Relaxed point defects in Zn8Be4Si7Sn5N24 (P1)

Each is one defect in a periodic cell, named by the atoms that it adds and removes. Nearby atoms may have rearranged, and its site needn't be the most stable one. Unless it was free, the lattice is the bulk crystal's, which may come from another functional.

Li in place of one Zn atom (Be8LiN48Si14Sn10Zn15, charge -1), loosely relaxed in r2SCAN:
96
Lattice="6.2856 -7.3977 -0.0026 6.3092 7.3958 -0.0013 -0.0231 -3.103 11.0954" pbc="T T T"
N 6.453 -6.493 0.192
N 6.467 0.906 0.193
N 2.989 1.34 0.165
N 9.288 1.327 0.172
Sn 4.715 -2.998 0.527
N 6.482 -1.968 0.539
Sn 4.721 4.395 0.527
N 6.492 5.424 0.547
Be 7.861 -3.053 0.594
Be 7.874 4.344 0.609
N 2.98 -1.978 0.943
N 9.28 -1.982 0.952
Si 1.569 1.341 1.202
Zn 4.732 1.271 1.166
Si 7.868 1.331 1.202
Zn 11.031 1.267 1.182
N 7.663 -4.423 1.903
N 7.671 2.965 1.916
N 4.83 -4.335 2.071
N 4.846 3.057 2.074
Si 3.106 -1.073 2.434
Zn 6.367 -1.14 2.398
Si 9.407 -1.082 2.449
N 1.76 0.064 2.442
N 8.053 0.053 2.438
Zn 6.373 6.279 2.4
N 4.584 -0.171 2.525
N 10.875 -0.171 2.545
Si 6.271 -4.175 3.015
Si 6.283 3.23 3.012
Zn 3.1 -4.088 3.06
Zn 9.388 -4.083 3.053
N 6.199 -2.596 3.809
N 3.208 -2.16 3.817
N 9.502 -2.17 3.833
N 6.22 4.801 3.81
N 6.285 -5.352 4.245
Sn 4.708 -6.576 4.341
Zn 7.847 -6.487 4.319
Sn 4.694 0.799 4.318
Zn 7.875 0.872 4.3
N 6.296 2.038 4.263
N 3.133 2.067 4.676
N 9.413 2.056 4.672
Be 4.695 -2.265 4.887
Be 10.999 -2.245 4.874
Sn 7.83 -2.28 5.03
Sn 1.547 -2.234 5.013
N 4.887 -0.657 5.778
N 11.185 -0.669 5.778
N 1.419 -0.384 5.849
N 7.714 -0.399 5.835
Li 6.245 -4.621 6.113
N 4.517 -3.468 6.148
Zn 6.274 2.763 6.143
Si 3.184 -4.547 6.21
Si 9.48 -4.548 6.219
N 10.876 -3.5 6.163
N 1.712 -3.618 6.539
N 8.066 -3.602 6.57
Si 6.262 -7.706 6.819
Si 6.281 -0.322 6.804
Zn 9.467 -0.244 6.846
Zn 3.173 -0.243 6.863
N 3.312 -5.702 7.538
N 3.338 1.692 7.541
N 6.096 -6.152 7.562
N 6.13 1.259 7.557
N 6.411 -8.991 8.005
Sn 4.704 -2.701 8.015
Sn 10.986 -2.678 8.034
N 6.422 -1.584 8.002
Be 1.553 -2.614 8.093
Be 7.862 -2.621 8.077
N 2.983 -1.579 8.401
N 9.274 -1.565 8.404
Sn 7.816 -5.629 8.541
Be 4.717 -5.831 8.564
Be 4.712 1.578 8.585
Sn 7.858 1.742 8.596
N 1.409 -3.793 9.391
N 7.712 -3.786 9.389
N 4.886 -4.09 9.559
N 11.182 -4.092 9.552
Zn 6.321 -8.119 9.844
Zn 6.324 -0.742 9.847
N 4.531 0.291 9.844
N 4.51 -7.109 9.852
Si 3.049 -0.669 9.892
Si 9.35 -0.681 9.906
N 7.994 -6.982 10.118
N 7.999 0.394 10.146
Si 6.367 -3.761 10.479
Zn 3.09 -3.677 10.535
Zn 9.377 -3.696 10.538
Si 6.373 3.633 10.486

Li in place of one Zn atom (Be8LiN48Si14Sn10Zn15, charge +1), loosely relaxed in r2SCAN:
96
Lattice="6.2856 -7.3977 -0.0026 6.3092 7.3958 -0.0013 -0.0231 -3.103 11.0954" pbc="T T T"
N 3.013 1.314 0.135
N 9.3 1.326 0.147
N 6.469 -6.497 0.169
N 6.481 0.873 0.226
Sn 4.673 -2.947 0.432
Be 7.904 -3.038 0.547
N 6.492 -1.992 0.545
Sn 4.735 4.396 0.516
Be 7.861 4.348 0.614
N 6.491 5.438 0.552
N 2.959 -1.961 0.959
N 9.312 -1.953 0.963
Zn 11.034 1.236 1.118
Si 1.601 1.304 1.148
Zn 4.719 1.286 1.161
Si 7.903 1.369 1.187
N 7.723 -4.44 1.808
N 7.68 2.98 1.911
N 4.811 -4.324 1.952
Zn 6.375 -0.826 2.134
N 4.855 3.051 2.059
N 8.094 0.092 2.444
Zn 6.368 6.286 2.401
Si 3.099 -1.084 2.46
Si 9.437 -1.052 2.459
N 1.762 0.102 2.471
N 4.588 -0.192 2.553
N 10.903 -0.097 2.598
Si 6.297 -4.234 2.718
Zn 3.1 -4.066 3.033
Zn 9.433 -4.075 3.045
Si 6.285 3.23 3.006
N 3.199 -2.175 3.841
N 9.491 -2.17 3.818
N 6.199 4.805 3.797
N 6.183 -3.28 4.166
Zn 7.87 -6.405 4.332
N 6.297 -5.02 4.269
Sn 4.705 0.789 4.344
Zn 7.872 0.877 4.31
N 6.295 2.033 4.257
Sn 4.68 -6.475 4.387
N 3.155 2.091 4.674
N 9.384 2.11 4.675
Be 11.009 -2.235 4.86
Be 4.56 -2.336 5.022
Sn 1.508 -2.222 5.012
Sn 7.888 -2.349 5.079
N 4.882 -0.713 5.759
N 11.178 -0.625 5.757
N 7.684 -0.45 5.793
N 1.39 -0.335 5.806
Zn 6.261 2.758 6.144
Si 9.512 -4.555 6.238
Si 3.125 -4.538 6.246
N 4.459 -3.485 6.242
N 10.883 -3.478 6.161
Li 6.232 -4.531 6.26
N 1.664 -3.6 6.542
N 8.1 -3.63 6.624
Si 6.251 -7.676 6.811
Si 6.266 -0.367 6.802
Zn 9.444 -0.254 6.84
Zn 3.156 -0.255 6.851
N 6.091 -6.123 7.544
N 3.269 -5.727 7.527
N 6.128 1.225 7.529
N 3.358 1.663 7.529
N 6.409 -8.965 7.984
Sn 10.996 -2.67 8.039
N 6.421 -1.61 8.012
Sn 4.677 -2.691 8.071
Be 1.534 -2.61 8.081
Be 7.876 -2.631 8.099
N 2.961 -1.566 8.39
N 9.271 -1.567 8.39
Be 4.699 -5.843 8.53
Sn 7.83 -5.633 8.518
Be 4.722 1.552 8.571
Sn 7.831 1.724 8.601
N 1.405 -3.8 9.372
N 7.725 -3.801 9.393
N 11.188 -4.104 9.539
N 4.887 -4.109 9.583
Zn 6.33 -8.107 9.827
N 4.51 -7.109 9.804
N 4.542 0.279 9.841
Zn 6.327 -0.751 9.854
Si 3.053 -0.664 9.878
Si 9.35 -0.678 9.884
N 8.007 -6.97 10.106
N 7.996 0.387 10.154
Si 6.384 -3.773 10.46
Zn 3.064 -3.69 10.518
Zn 9.396 -3.701 10.522
Si 6.376 3.626 10.468
